Relaxed structures from a DFT study of MoO2Cl2 adsorbed on bare AlN(10-10)

They can include metastable forms and reference structures, such as a clean host or a free molecule. Learned potentials proposed many of the starting structures, and made any amorphous part.

A slab (Al48Cl2MoN48O2), relaxed in r2SCAN+rVV10 with the first 48 atoms held:
101
Lattice="10.556 0 0 -4.6852 8.7729 0 0 0 30" pbc="T T F"
N 8.3 0.931 5.001
N 0.482 2.393 5
N 3.22 3.856 5
N 5.958 5.318 5
N -1.861 6.78 5
N 0.877 8.242 5
Al 1.306 0.851 5.201
Al 4.044 2.313 5.201
Al 6.782 3.775 5.202
Al -1.037 5.237 5.201
Al 1.701 6.699 5.201
Al 4.439 8.161 5.201
Al 6.656 0.716 5.763
N 3.024 0.928 5.84
Al -1.162 2.178 5.763
N 5.762 2.39 5.841
Al 1.576 3.64 5.763
N -2.057 3.853 5.841
Al 4.313 5.102 5.763
N 0.681 5.315 5.84
Al -3.505 6.564 5.763
N 3.419 6.777 5.84
Al -0.767 8.026 5.763
N -4.399 8.239 5.84
N 6.92 0.221 7.64
N -0.898 1.683 7.64
N 1.84 3.146 7.64
N 4.577 4.608 7.64
N -3.241 6.07 7.64
N -0.503 7.532 7.64
Al -0.009 0.019 7.68
Al 2.728 1.482 7.68
Al 5.466 2.944 7.681
Al -2.352 4.406 7.681
Al 0.386 5.868 7.68
Al 3.123 7.33 7.68
Al 5.277 0.003 8.512
N 1.644 0.218 8.535
Al 8.015 1.465 8.512
N 4.381 1.681 8.535
Al 0.197 2.927 8.512
N 7.119 3.143 8.536
Al 2.934 4.389 8.512
N -0.699 4.605 8.535
Al 5.673 5.851 8.512
N 2.038 6.067 8.535
Al -2.146 7.314 8.512
N 4.777 7.529 8.535
Al 1.363 0.741 10.335
N 8.296 0.944 10.329
Al 4.104 2.19 10.348
N 0.473 2.408 10.311
Al 6.824 3.663 10.329
N 3.214 3.866 10.327
Al -0.981 5.128 10.327
N 5.953 5.356 10.337
Al 1.77 6.601 10.324
N -1.874 6.801 10.324
N 0.851 8.268 10.33
Al 4.509 8.043 10.351
Al 6.638 0.749 11.187
N 2.985 0.951 11.243
Al -1.167 2.212 11.187
N 5.744 2.414 11.219
Al 1.552 3.661 11.181
N 8.482 3.86 11.163
Al 4.296 5.135 11.19
N 0.685 5.329 11.154
Al -3.498 6.612 11.237
N 3.406 6.803 11.211
Al -0.807 8.045 11.224
N -4.396 8.287 11.251
N 6.925 0.192 13.03
Al 2.736 1.52 13.049
N -0.887 1.753 13.033
N 1.782 3.168 13.021
Al 8.145 4.28 12.969
N 4.599 4.584 13.037
Al 0.525 5.843 12.955
N 7.338 6.01 13.029
N -0.456 7.478 13.003
Al 10.504 0.042 13.065
Al 5.473 2.898 13.102
Al 3.15 7.298 13.089
Al 5.195 0.098 13.664
Al 7.963 1.557 13.688
Al 2.885 4.482 13.686
Al 5.632 5.98 13.672
N 4.358 1.647 13.842
N -0.796 4.792 13.766
N 2.081 6.035 13.846
N 4.799 7.53 13.823
Al 0.089 3.142 13.919
N 7.118 3.089 13.855
N 1.553 0.389 14.005
Al -1.689 6.489 14.004
O -1.966 7.179 15.6
Mo -2.87 8.76 15.766
Cl 0.43 2.642 16.004
O -4.324 8.315 16.464
Cl 3.214 1.143 17.143
